Relaxed structures from a DFT study of interstitial F at the C core of the basal 90° Shockley partial in SiC (P63mc)

They can include metastable forms and reference structures, such as a clean host or a free molecule. Learned potentials proposed many of the starting structures, and made any amorphous part.

The defect in the perfect supercell (C448FSi448, charge -1), relaxed in r2SCAN:
897
Lattice="18.6574 -20.1532 -1.5388 18.6574 20.1532 1.5388 0 0 12.3107" pbc="T T T"
Si 17.768 -17.634 0
C 17.768 -15.734 0
Si 15.991 -15.114 0
Si 21.325 -15.114 0
C 15.992 -13.223 0
C 21.324 -13.224 0
Si 14.215 -12.595 0
Si 19.546 -12.595 0
Si 24.877 -12.595 0
C 14.215 -10.699 0
C 19.546 -10.699 0
C 24.877 -10.701 0
Si 10.661 -10.077 0
Si 15.992 -10.077 0
Si 21.323 -10.077 0
Si 26.654 -10.078 0
C 10.662 -8.189 0
C 15.992 -8.188 0
C 21.323 -8.188 0
C 26.653 -8.189 0
Si 7.107 -7.558 0
Si 12.438 -7.558 0
Si 17.769 -7.558 0
Si 23.1 -7.558 0
Si 28.43 -7.558 0
C 7.111 -5.664 0
C 12.44 -5.663 0
C 17.769 -5.663 0
C 23.099 -5.663 0
C 28.428 -5.664 0
Si 5.332 -5.039 0.001
Si 10.663 -5.04 0
Si 15.993 -5.04 0
Si 21.323 -5.04 0
Si 26.653 -5.039 0
Si 31.983 -5.04 -0.003
C 5.338 -3.151 -0.001
C 10.665 -3.151 0
C 15.993 -3.151 0
C 21.322 -3.151 0
C 26.649 -3.151 0
C 31.964 -3.152 -0.01
Si 3.554 -2.52 0.005
Si 8.887 -2.52 0
Si 14.216 -2.52 0
Si 19.546 -2.52 0
Si 24.875 -2.52 0
Si 30.2 -2.521 -0.005
C 3.57 -0.621 -0.004
C 8.889 -0.625 0
C 14.217 -0.626 0
C 19.545 -0.626 0
C 24.874 -0.625 0
C 30.2 -0.624 -0.001
Si 10.663 -0.002 0
Si 15.993 -0.002 0
Si 21.322 -0.002 0
Si 26.652 -0.002 0
Si 31.983 -0.005 -0.001
C 18.66 -18.252 1.543
Si 20.438 -17.63 1.538
C 15.101 -15.732 1.54
C 20.436 -15.733 1.539
Si 18.657 -15.114 1.539
C 13.325 -13.224 1.539
C 18.658 -13.223 1.539
C 23.99 -13.224 1.54
Si 16.881 -12.595 1.539
Si 22.212 -12.595 1.539
C 11.549 -10.7 1.539
C 16.881 -10.699 1.539
C 22.212 -10.7 1.539
Si 13.326 -10.077 1.539
Si 18.658 -10.077 1.539
Si 23.988 -10.077 1.539
C 7.997 -8.19 1.539
C 13.327 -8.188 1.539
C 18.658 -8.188 1.539
C 23.988 -8.189 1.539
C 29.317 -8.19 1.539
Si 9.773 -7.558 1.539
Si 15.104 -7.558 1.539
Si 20.434 -7.558 1.539
Si 25.765 -7.558 1.539
C 9.775 -5.664 1.539
C 15.105 -5.663 1.539
C 20.434 -5.663 1.539
C 25.763 -5.664 1.539
C 31.093 -5.665 1.539
Si 7.997 -5.04 1.539
Si 13.328 -5.04 1.539
Si 18.658 -5.04 1.539
Si 23.988 -5.04 1.539
Si 29.319 -5.039 1.539
C 8.001 -3.151 1.539
C 13.329 -3.151 1.539
C 18.658 -3.151 1.539
C 23.986 -3.151 1.539
C 29.312 -3.151 1.539
Si 6.221 -2.521 1.539
Si 11.552 -2.52 1.539
Si 16.881 -2.52 1.539
Si 22.211 -2.52 1.539
Si 27.54 -2.52 1.539
Si 32.848 -2.538 1.539
C 0.963 -0.578 1.539
C 6.226 -0.624 1.539
C 11.552 -0.626 1.539
C 16.881 -0.626 1.539
C 22.21 -0.626 1.539
C 27.538 -0.625 1.539
C 32.86 -0.631 1.539
Si 2.699 0.024 1.539
Si 7.999 -0.002 1.539
Si 13.328 -0.002 1.539
Si 18.657 -0.002 1.539
Si 23.987 -0.002 1.539
Si 29.317 -0.003 1.539
Si 34.642 0.007 1.539
C 2.684 1.912 1.539
C 8 1.888 1.539
C 13.328 1.886 1.539
C 18.658 1.886 1.539
C 23.987 1.887 1.539
C 29.317 1.888 1.539
C 34.643 1.901 1.539
Si 4.452 2.53 1.539
Si 9.775 2.518 1.539
Si 15.104 2.517 1.539
Si 20.434 2.517 1.539
Si 25.765 2.518 1.539
Si 31.096 2.518 1.539
C 4.45 4.423 1.539
C 9.775 4.413 1.539
C 15.104 4.411 1.539
C 20.434 4.411 1.539
C 25.764 4.413 1.539
C 31.094 4.415 1.539
Si 7.998 5.037 1.539
Si 13.327 5.036 1.539
Si 18.658 5.035 1.539
Si 23.988 5.036 1.539
Si 29.319 5.037 1.539
C 7.997 6.926 1.539
C 13.326 6.923 1.539
C 18.658 6.922 1.539
C 23.988 6.924 1.539
C 29.318 6.927 1.539
Si 11.55 7.556 1.539
Si 16.881 7.555 1.539
Si 22.211 7.555 1.538
Si 27.542 7.557 1.539
C 11.548 9.449 1.539
C 16.88 9.446 1.539
C 22.212 9.447 1.538
C 27.542 9.451 1.539
Si 13.326 10.073 1.539
Si 18.657 10.074 1.539
Si 23.988 10.075 1.539
C 13.323 11.958 1.538
C 18.658 11.958 1.538
C 23.99 11.961 1.538
Si 15.102 12.588 1.535
Si 20.439 12.588 1.539
C 15.095 14.472 1.53
C 20.446 14.472 1.538
Si 18.666 15.095 1.523
C 18.702 16.938 1.464
Si 16.892 17.634 1.56
Si 17.766 -17.63 3.08
C 17.768 -15.732 3.079
Si 15.99 -15.113 3.079
Si 21.323 -15.115 3.078
C 15.992 -13.222 3.078
C 21.324 -13.225 3.078
Si 14.215 -12.594 3.078
Si 19.546 -12.595 3.078
Si 24.877 -12.595 3.078
C 14.215 -10.699 3.078
C 19.546 -10.699 3.078
C 24.877 -10.701 3.078
Si 10.661 -10.077 3.078
Si 15.992 -10.077 3.077
Si 21.323 -10.077 3.078
Si 26.654 -10.078 3.078
C 10.662 -8.189 3.078
C 15.992 -8.188 3.078
C 21.323 -8.188 3.078
C 26.653 -8.189 3.078
Si 7.107 -7.558 3.078
Si 12.438 -7.558 3.078
Si 17.769 -7.558 3.078
Si 23.1 -7.558 3.078
Si 28.43 -7.558 3.078
C 7.111 -5.664 3.078
C 12.44 -5.663 3.078
C 17.769 -5.663 3.078
C 23.099 -5.663 3.078
C 28.428 -5.664 3.078
Si 5.332 -5.039 3.077
Si 10.663 -5.04 3.078
Si 15.993 -5.04 3.078
Si 21.323 -5.04 3.078
Si 26.653 -5.039 3.078
Si 31.983 -5.04 3.081
C 5.338 -3.151 3.079
C 10.665 -3.151 3.078
C 15.993 -3.151 3.078
C 21.322 -3.151 3.077
C 26.649 -3.151 3.078
C 31.964 -3.152 3.088
Si 3.554 -2.52 3.073
Si 8.887 -2.52 3.078
Si 14.216 -2.52 3.078
Si 19.546 -2.52 3.078
Si 24.875 -2.52 3.078
Si 30.2 -2.521 3.083
C 3.57 -0.621 3.082
C 8.889 -0.625 3.078
C 14.217 -0.626 3.078
C 19.545 -0.626 3.078
C 24.874 -0.625 3.078
C 30.2 -0.624 3.079
C 35.5 -0.577 3.14
Si 0.004 0.007 3.083
Si 5.338 -0.001 3.081
Si 10.663 -0.002 3.078
Si 15.993 -0.002 3.078
Si 21.322 -0.002 3.078
Si 26.652 -0.002 3.078
Si 31.983 -0.005 3.078
C 5.337 1.891 3.078
C 10.664 1.887 3.078
C 15.993 1.886 3.078
C 21.322 1.886 3.078
C 26.651 1.887 3.078
C 31.981 1.889 3.079
Si 7.111 2.519 3.079
Si 12.439 2.518 3.078
Si 17.769 2.517 3.078
Si 23.099 2.518 3.078
Si 28.43 2.518 3.078
Si 33.759 2.524 3.081
C 7.111 4.415 3.078
C 12.439 4.412 3.078
C 17.769 4.411 3.078
C 23.099 4.412 3.078
C 28.429 4.414 3.078
Si 5.333 5.04 3.079
Si 10.662 5.036 3.078
Si 15.992 5.036 3.078
Si 21.323 5.036 3.078
Si 26.653 5.037 3.078
Si 31.983 5.039 3.078
C 10.662 6.924 3.078
C 15.992 6.922 3.078
C 21.323 6.923 3.078
C 26.653 6.925 3.078
Si 8.885 7.557 3.078
Si 14.215 7.555 3.078
Si 19.546 7.555 3.078
Si 24.876 7.556 3.078
Si 30.207 7.558 3.078
C 14.214 9.447 3.078
C 19.546 9.446 3.078
C 24.877 9.45 3.078
C 8.884 9.451 3.078
Si 10.661 10.075 3.078
Si 15.992 10.074 3.078
Si 21.324 10.071 3.078
Si 26.653 10.075 3.078
C 15.99 11.958 3.078
C 21.326 11.953 3.078
Si 12.439 12.594 3.078
Si 17.769 12.597 3.078
Si 23.1 12.594 3.078
C 17.768 14.486 3.078
C 23.105 14.486 3.078
Si 15.972 15.096 3.078
Si 21.323 15.116 3.078
C 15.902 16.938 3.078
C 21.331 16.999 3.078
Si 19.522 17.634 3.078
F 17.768 18.267 3.078
C 18.656 -18.263 4.617
Si 20.433 -17.636 4.616
C 15.099 -15.728 4.62
C 20.434 -15.738 4.616
Si 18.657 -15.114 4.617
C 13.325 -13.223 4.617
C 18.658 -13.224 4.617
C 23.989 -13.227 4.617
Si 16.881 -12.593 4.616
Si 22.212 -12.596 4.617
C 11.549 -10.7 4.617
C 16.881 -10.698 4.616
C 22.212 -10.7 4.617
Si 13.326 -10.077 4.617
Si 18.658 -10.077 4.617
Si 23.988 -10.077 4.617
C 7.997 -8.19 4.617
C 13.327 -8.188 4.617
C 18.658 -8.188 4.616
C 23.988 -8.189 4.616
C 29.317 -8.191 4.617
Si 9.773 -7.558 4.617
Si 15.104 -7.557 4.616
Si 20.434 -7.558 4.616
Si 25.765 -7.558 4.616
C 9.776 -5.664 4.617
C 15.105 -5.663 4.616
C 20.434 -5.663 4.616
C 25.763 -5.664 4.616
C 31.09 -5.666 4.619
Si 7.998 -5.04 4.617
Si 13.328 -5.04 4.617
Si 18.658 -5.04 4.616
Si 23.988 -5.04 4.616
Si 29.317 -5.039 4.618
C 8.002 -3.151 4.617
C 13.329 -3.151 4.616
C 18.657 -3.151 4.616
C 23.985 -3.151 4.616
C 29.309 -3.151 4.62
Si 6.222 -2.52 4.616
Si 11.552 -2.52 4.616
Si 16.881 -2.52 4.616
Si 22.21 -2.52 4.616
Si 27.538 -2.52 4.618
Si 32.875 -2.52 4.618
C 0.895 -0.631 4.623
C 6.228 -0.624 4.619
C 11.553 -0.626 4.617
C 16.881 -0.626 4.616
C 22.209 -0.626 4.616
C 27.537 -0.625 4.617
C 32.859 -0.621 4.625
Si 2.667 -0.005 4.616
Si 8 -0.002 4.618
Si 13.328 -0.002 4.617
Si 18.657 -0.002 4.616
Si 23.987 -0.002 4.616
Si 29.316 -0.002 4.617
Si 34.632 0.025 4.643
C 2.668 1.889 4.617
C 8 1.888 4.617
C 13.328 1.886 4.617
C 18.658 1.886 4.616
C 23.987 1.887 4.616
C 29.315 1.889 4.617
C 34.639 1.913 4.63
Si 4.443 2.518 4.616
Si 9.775 2.518 4.617
Si 15.104 2.517 4.617
Si 20.434 2.517 4.616
Si 25.764 2.518 4.616
Si 31.095 2.519 4.617
C 4.444 4.415 4.616
C 9.775 4.413 4.617
C 15.104 4.411 4.617
C 20.434 4.411 4.616
C 25.764 4.413 4.616
C 31.094 4.416 4.617
Si 7.997 5.037 4.617
Si 13.327 5.036 4.617
Si 18.658 5.035 4.616
Si 23.988 5.036 4.616
Si 29.318 5.037 4.617
C 7.997 6.926 4.617
C 13.327 6.923 4.617
C 18.658 6.922 4.617
C 23.988 6.924 4.617
C 29.318 6.927 4.617
Si 11.55 7.556 4.617
Si 16.881 7.555 4.616
Si 22.211 7.555 4.617
Si 27.541 7.557 4.617
C 11.548 9.449 4.617
C 16.881 9.446 4.617
C 22.212 9.447 4.617
C 27.542 9.452 4.617
Si 13.326 10.073 4.617
Si 18.657 10.074 4.616
Si 23.988 10.075 4.617
C 13.323 11.958 4.617
C 18.658 11.958 4.617
C 23.99 11.961 4.617
Si 15.102 12.588 4.621
Si 20.439 12.588 4.616
C 15.095 14.472 4.625
C 20.446 14.472 4.617
Si 18.666 15.096 4.632
Si 16.891 17.634 4.596
C 18.702 16.938 4.691
Si 17.767 -17.635 6.155
C 17.767 -15.736 6.155
Si 15.991 -15.109 6.155
Si 21.322 -15.117 6.155
C 15.992 -13.22 6.155
C 21.323 -13.226 6.155
Si 14.215 -12.594 6.155
Si 19.546 -12.595 6.155
Si 24.877 -12.596 6.155
C 14.215 -10.699 6.155
C 19.546 -10.699 6.155
C 24.877 -10.701 6.155
Si 10.661 -10.077 6.155
Si 15.992 -10.076 6.155
Si 21.323 -10.077 6.155
Si 26.653 -10.078 6.155
C 10.662 -8.188 6.155
C 15.992 -8.187 6.155
C 21.323 -8.188 6.155
C 26.652 -8.19 6.155
Si 7.108 -7.558 6.156
Si 12.439 -7.558 6.155
Si 17.769 -7.558 6.155
Si 23.1 -7.558 6.155
Si 28.43 -7.558 6.156
C 7.111 -5.664 6.156
C 12.44 -5.663 6.155
C 17.77 -5.663 6.155
C 23.099 -5.663 6.155
C 28.426 -5.664 6.156
Si 5.333 -5.039 6.156
Si 10.663 -5.04 6.155
Si 15.993 -5.04 6.155
Si 21.323 -5.04 6.155
Si 26.652 -5.04 6.156
Si 31.983 -5.039 6.156
C 5.341 -3.151 6.158
C 10.666 -3.151 6.155
C 15.993 -3.151 6.155
C 21.322 -3.151 6.155
C 26.648 -3.151 6.156
C 31.977 -3.151 6.157
Si 3.562 -2.521 6.157
Si 8.888 -2.52 6.155
Si 14.216 -2.52 6.155
Si 19.546 -2.52 6.155
Si 24.874 -2.52 6.156
Si 30.204 -2.52 6.156
C 3.56 -0.624 6.157
C 8.89 -0.625 6.156
C 14.217 -0.626 6.155
C 19.545 -0.626 6.155
C 24.873 -0.625 6.155
C 30.198 -0.624 6.158
C 35.534 -0.62 6.164
Si 5.333 -0.002 6.156
Si 10.664 -0.002 6.156
Si 15.993 -0.002 6.155
Si 21.322 -0.002 6.155
Si 26.65 -0.001 6.155
Si 31.977 -0.001 6.158
C 5.334 1.888 6.155
C 10.664 1.887 6.156
C 15.993 1.886 6.155
C 21.322 1.886 6.155
C 26.65 1.888 6.155
C 31.978 1.892 6.158
Si 7.109 2.518 6.155
Si 12.44 2.518 6.155
Si 17.769 2.517 6.155
Si 23.099 2.518 6.155
Si 28.428 2.519 6.155
Si 33.755 2.531 6.161
C 7.109 4.414 6.155
C 12.439 4.412 6.155
C 17.769 4.411 6.155
C 23.099 4.412 6.155
C 28.428 4.414 6.155
Si 5.331 5.037 6.155
Si 10.662 5.036 6.156
Si 15.993 5.036 6.155
Si 21.323 5.036 6.155
Si 26.653 5.037 6.155
Si 31.981 5.041 6.156
C 10.662 6.924 6.156
C 15.992 6.922 6.155
C 21.323 6.923 6.155
C 26.653 6.926 6.155
Si 8.885 7.557 6.155
Si 14.215 7.555 6.155
Si 19.546 7.555 6.155
Si 24.876 7.556 6.155
Si 30.206 7.559 6.155
C 14.214 9.447 6.156
C 19.547 9.447 6.155
C 8.884 9.451 6.155
C 24.877 9.45 6.156
Si 10.661 10.075 6.155
Si 15.992 10.071 6.156
Si 21.323 10.073 6.156
Si 26.653 10.075 6.155
C 15.99 11.953 6.158
C 21.325 11.958 6.157
Si 12.438 12.594 6.156
Si 17.766 12.588 6.159
Si 23.1 12.594 6.156
C 17.763 14.471 6.164
C 23.105 14.487 6.157
Si 15.991 15.115 6.155
Si 21.325 15.113 6.154
C 15.987 16.999 6.159
C 21.342 17.001 6.164
Si 19.557 17.615 6.173
C 18.656 -18.263 7.694
Si 20.433 -17.636 7.695
C 15.099 -15.728 7.691
C 20.434 -15.738 7.694
Si 18.657 -15.115 7.694
C 13.325 -13.223 7.694
C 18.658 -13.224 7.694
C 23.989 -13.227 7.694
Si 16.881 -12.593 7.694
Si 22.212 -12.596 7.694
C 11.549 -10.7 7.694
C 16.881 -10.698 7.694
C 22.211 -10.7 7.694
Si 13.326 -10.077 7.694
Si 18.658 -10.077 7.694
Si 23.988 -10.078 7.694
C 7.998 -8.19 7.694
C 13.327 -8.188 7.694
C 18.658 -8.188 7.694
C 23.987 -8.189 7.694
C 29.317 -8.191 7.694
Si 9.773 -7.558 7.694
Si 15.104 -7.557 7.694
Si 20.434 -7.558 7.694
Si 25.765 -7.558 7.694
C 9.776 -5.664 7.694
C 15.105 -5.663 7.694
C 20.434 -5.663 7.694
C 25.762 -5.664 7.694
C 31.091 -5.665 7.694
Si 7.998 -5.04 7.694
Si 13.328 -5.04 7.694
Si 18.658 -5.04 7.694
Si 23.987 -5.04 7.694
Si 29.317 -5.04 7.694
C 8.004 -3.151 7.694
C 13.329 -3.151 7.694
C 18.657 -3.151 7.694
C 23.985 -3.151 7.694
C 29.312 -3.151 7.694
Si 6.226 -2.52 7.694
Si 11.552 -2.52 7.694
Si 16.881 -2.52 7.694
Si 22.21 -2.52 7.694
Si 27.539 -2.52 7.694
Si 32.871 -2.521 7.694
C 0.89 -0.624 7.694
C 6.225 -0.625 7.694
C 11.553 -0.626 7.694
C 16.881 -0.626 7.694
C 22.209 -0.626 7.694
C 27.535 -0.625 7.694
C 32.867 -0.623 7.694
Si 2.666 -0.004 7.694
Si 7.999 -0.002 7.694
Si 13.328 -0.002 7.694
Si 18.657 -0.002 7.694
Si 23.986 -0.002 7.694
Si 29.313 -0.001 7.694
Si 34.648 -0.001 7.694
C 2.666 1.888 7.694
C 7.999 1.888 7.694
C 13.329 1.886 7.694
C 18.658 1.886 7.694
C 23.986 1.887 7.694
C 29.313 1.889 7.694
C 34.644 1.894 7.694
Si 4.442 2.517 7.694
Si 9.774 2.518 7.694
Si 15.105 2.517 7.694
Si 20.434 2.517 7.694
Si 25.764 2.518 7.694
Si 31.091 2.521 7.694
C 4.443 4.414 7.694
C 9.774 4.413 7.694
C 15.104 4.411 7.694
C 20.434 4.411 7.694
C 25.764 4.413 7.694
C 31.091 4.417 7.694
Si 7.997 5.037 7.694
Si 13.327 5.036 7.694
Si 18.658 5.035 7.694
Si 23.988 5.036 7.694
Si 29.317 5.038 7.694
C 7.997 6.926 7.694
C 13.327 6.923 7.694
C 18.658 6.922 7.694
C 23.988 6.924 7.694
C 29.317 6.928 7.694
Si 11.55 7.556 7.694
Si 16.881 7.554 7.694
Si 22.211 7.555 7.694
Si 27.541 7.557 7.694
C 11.549 9.45 7.694
C 16.881 9.446 7.695
C 22.212 9.448 7.695
C 27.542 9.452 7.694
Si 13.327 10.074 7.694
Si 18.658 10.072 7.695
Si 23.988 10.075 7.695
C 13.325 11.96 7.695
C 18.659 11.957 7.696
C 23.99 11.962 7.695
Si 15.103 12.594 7.695
Si 20.434 12.595 7.694
C 15.099 14.485 7.696
C 20.435 14.488 7.694
Si 18.653 15.113 7.695
C 18.656 17.001 7.707
Si 16.875 17.633 7.69
Si 18.656 20.148 7.693
Si 17.766 -17.63 9.231
C 17.768 -15.732 9.232
Si 15.99 -15.113 9.232
Si 21.323 -15.115 9.233
C 15.992 -13.222 9.233
C 21.324 -13.225 9.232
Si 14.215 -12.594 9.233
Si 19.546 -12.595 9.233
Si 24.877 -12.595 9.232
C 14.215 -10.699 9.233
C 19.546 -10.699 9.233
C 24.877 -10.701 9.232
Si 10.661 -10.077 9.233
Si 15.992 -10.077 9.233
Si 21.323 -10.077 9.233
Si 26.654 -10.078 9.233
C 10.662 -8.189 9.233
C 15.992 -8.188 9.233
C 21.323 -8.188 9.233
C 26.652 -8.19 9.233
Si 7.108 -7.558 9.233
Si 12.439 -7.558 9.233
Si 17.769 -7.558 9.233
Si 23.1 -7.558 9.233
Si 28.43 -7.558 9.233
C 7.111 -5.664 9.233
C 12.44 -5.663 9.233
C 17.77 -5.663 9.233
C 23.099 -5.663 9.233
C 28.426 -5.664 9.232
Si 5.333 -5.039 9.233
Si 10.663 -5.04 9.233
Si 15.993 -5.04 9.233
Si 21.323 -5.04 9.233
Si 26.652 -5.04 9.233
Si 31.983 -5.039 9.233
C 5.341 -3.151 9.23
C 10.666 -3.151 9.233
C 15.993 -3.151 9.233
C 21.322 -3.151 9.233
C 26.648 -3.151 9.232
C 31.977 -3.151 9.232
Si 3.562 -2.521 9.231
Si 8.888 -2.52 9.233
Si 14.216 -2.52 9.233
Si 19.546 -2.52 9.233
Si 24.874 -2.52 9.233
Si 30.204 -2.52 9.232
C 3.56 -0.624 9.232
C 8.89 -0.625 9.232
C 14.217 -0.626 9.233
C 19.545 -0.626 9.233
C 24.873 -0.625 9.233
C 30.198 -0.624 9.231
C 35.534 -0.62 9.225
Si 5.333 -0.002 9.232
Si 10.664 -0.002 9.233
Si 15.993 -0.002 9.233
Si 21.322 -0.002 9.233
Si 26.65 -0.001 9.233
Si 31.977 -0.001 9.23
C 5.334 1.888 9.233
C 10.664 1.887 9.233
C 15.993 1.886 9.233
C 21.322 1.886 9.233
C 26.65 1.888 9.233
C 31.978 1.892 9.231
Si 7.109 2.518 9.233
Si 12.44 2.518 9.233
Si 17.769 2.517 9.233
Si 23.099 2.518 9.233
Si 28.428 2.519 9.233
Si 33.755 2.531 9.228
C 7.109 4.414 9.233
C 12.439 4.412 9.233
C 17.769 4.411 9.233
C 23.099 4.412 9.233
C 28.428 4.414 9.233
Si 5.331 5.037 9.233
Si 10.662 5.036 9.233
Si 15.992 5.035 9.233
Si 21.323 5.035 9.233
Si 26.653 5.037 9.233
Si 31.981 5.041 9.232
C 10.662 6.925 9.233
C 15.992 6.922 9.233
C 21.323 6.922 9.233
C 26.653 6.926 9.233
Si 8.885 7.557 9.233
Si 14.216 7.555 9.233
Si 19.546 7.554 9.233
Si 24.876 7.556 9.233
Si 30.206 7.559 9.233
C 14.215 9.448 9.233
C 19.547 9.446 9.233
C 8.884 9.451 9.233
C 24.877 9.45 9.233
Si 10.662 10.075 9.233
Si 15.993 10.073 9.233
Si 21.323 10.075 9.233
Si 26.653 10.075 9.233
C 15.991 11.959 9.233
C 21.324 11.962 9.233
Si 12.438 12.595 9.233
Si 17.768 12.593 9.233
Si 23.099 12.595 9.233
C 17.767 14.485 9.233
C 23.102 14.489 9.233
Si 15.989 15.114 9.233
Si 21.321 15.115 9.233
C 15.988 17.002 9.233
C 21.327 17.003 9.233
Si 19.543 17.632 9.233
Si 34.632 0.025 10.746
C 18.66 -18.252 10.768
Si 20.438 -17.63 10.773
C 15.101 -15.732 10.771
C 20.436 -15.733 10.771
Si 18.657 -15.114 10.772
C 13.326 -13.224 10.772
C 18.658 -13.223 10.772
C 23.99 -13.224 10.771
Si 16.881 -12.595 10.772
Si 22.212 -12.595 10.771
C 11.55 -10.7 10.772
C 16.881 -10.699 10.772
C 22.212 -10.7 10.772
Si 13.327 -10.077 10.772
Si 18.658 -10.077 10.772
Si 23.988 -10.077 10.771
C 7.997 -8.19 10.772
C 13.327 -8.188 10.772
C 18.657 -8.188 10.772
C 23.988 -8.189 10.772
C 29.317 -8.191 10.772
Si 9.773 -7.558 10.772
Si 15.104 -7.558 10.772
Si 20.434 -7.558 10.772
Si 25.765 -7.558 10.772
C 9.776 -5.664 10.772
C 15.105 -5.663 10.772
C 20.434 -5.663 10.772
C 25.763 -5.664 10.772
C 31.09 -5.666 10.77
Si 7.998 -5.04 10.772
Si 13.328 -5.04 10.772
Si 18.658 -5.04 10.772
Si 23.988 -5.04 10.772
Si 29.317 -5.039 10.771
C 8.002 -3.151 10.771
C 13.329 -3.151 10.772
C 18.658 -3.151 10.772
C 23.985 -3.151 10.772
C 29.309 -3.151 10.769
Si 6.222 -2.52 10.772
Si 11.552 -2.52 10.772
Si 16.881 -2.52 10.772
Si 22.21 -2.52 10.772
Si 27.538 -2.52 10.77
Si 32.875 -2.52 10.771
C 0.895 -0.631 10.765
C 6.228 -0.624 10.769
C 11.553 -0.626 10.772
C 16.881 -0.626 10.772
C 22.209 -0.626 10.772
C 27.537 -0.625 10.771
C 32.859 -0.621 10.763
Si 2.667 -0.005 10.773
Si 8 -0.002 10.771
Si 13.328 -0.002 10.772
Si 18.657 -0.002 10.772
Si 23.987 -0.002 10.772
Si 29.316 -0.002 10.771
C 2.668 1.889 10.772
C 8 1.888 10.771
C 13.328 1.886 10.772
C 18.658 1.886 10.772
C 23.987 1.887 10.772
C 29.315 1.889 10.771
C 34.639 1.913 10.758
Si 4.443 2.518 10.772
Si 9.775 2.518 10.771
Si 15.104 2.517 10.772
Si 20.434 2.517 10.772
Si 25.764 2.518 10.772
Si 31.095 2.519 10.772
C 4.444 4.415 10.772
C 9.775 4.413 10.772
C 15.104 4.411 10.772
C 20.434 4.411 10.772
C 25.764 4.413 10.772
C 31.094 4.416 10.772
Si 7.997 5.037 10.771
Si 13.327 5.036 10.772
Si 18.658 5.035 10.772
Si 23.988 5.036 10.772
Si 29.318 5.037 10.772
C 7.997 6.926 10.771
C 13.327 6.923 10.772
C 18.658 6.922 10.772
C 23.988 6.924 10.772
C 29.318 6.927 10.772
Si 11.55 7.556 10.772
Si 16.881 7.554 10.771
Si 22.211 7.555 10.771
Si 27.541 7.557 10.772
C 11.549 9.45 10.772
C 16.881 9.446 10.771
C 22.212 9.448 10.771
C 27.542 9.451 10.772
Si 13.327 10.074 10.772
Si 18.658 10.072 10.771
Si 23.988 10.075 10.772
C 13.325 11.96 10.771
C 18.659 11.957 10.77
C 23.99 11.962 10.771
Si 15.103 12.594 10.772
Si 20.434 12.595 10.772
C 15.099 14.485 10.77
C 20.435 14.488 10.772
Si 18.653 15.113 10.772
C 18.657 17.001 10.759
Si 16.875 17.633 10.777
Si 18.656 20.148 10.773
C 35.5 -0.577 12.249
Si 0.004 0.007 12.305
Si 5.338 -0.001 12.308
C 5.337 1.891 12.31
C 10.664 1.887 12.311
C 15.993 1.886 12.311
C 21.322 1.886 12.311
C 26.651 1.887 12.311
C 31.981 1.889 12.31
Si 7.111 2.519 12.31
Si 12.439 2.518 12.311
Si 17.769 2.517 12.311
Si 23.099 2.518 12.311
Si 28.43 2.518 12.311
Si 33.759 2.524 12.308
C 7.111 4.415 12.31
C 12.439 4.412 12.311
C 17.769 4.411 12.311
C 23.099 4.412 12.311
C 28.429 4.414 12.311
Si 5.333 5.04 12.31
Si 10.662 5.036 12.311
Si 15.992 5.036 12.311
Si 21.323 5.036 12.311
Si 26.653 5.037 12.311
Si 31.983 5.039 12.311
C 10.662 6.924 12.311
C 15.992 6.922 12.311
C 21.323 6.923 12.31
C 26.653 6.925 12.311
Si 8.885 7.557 12.31
Si 14.215 7.555 12.311
Si 19.546 7.555 12.311
Si 24.876 7.556 12.311
Si 30.207 7.558 12.311
C 14.214 9.447 12.31
C 19.547 9.447 12.31
C 24.877 9.45 12.31
C 8.884 9.451 12.31
Si 10.661 10.075 12.311
Si 15.992 10.071 12.31
Si 21.323 10.073 12.309
Si 26.653 10.075 12.311
C 15.99 11.953 12.308
C 21.325 11.958 12.309
Si 12.438 12.594 12.31
Si 17.766 12.588 12.307
Si 23.1 12.594 12.31
C 17.763 14.471 12.302
C 23.105 14.487 12.309
Si 15.991 15.115 12.311
Si 21.325 15.113 12.312
C 15.987 16.998 12.307
C 21.342 17.001 12.303
Si 19.557 17.615 12.294
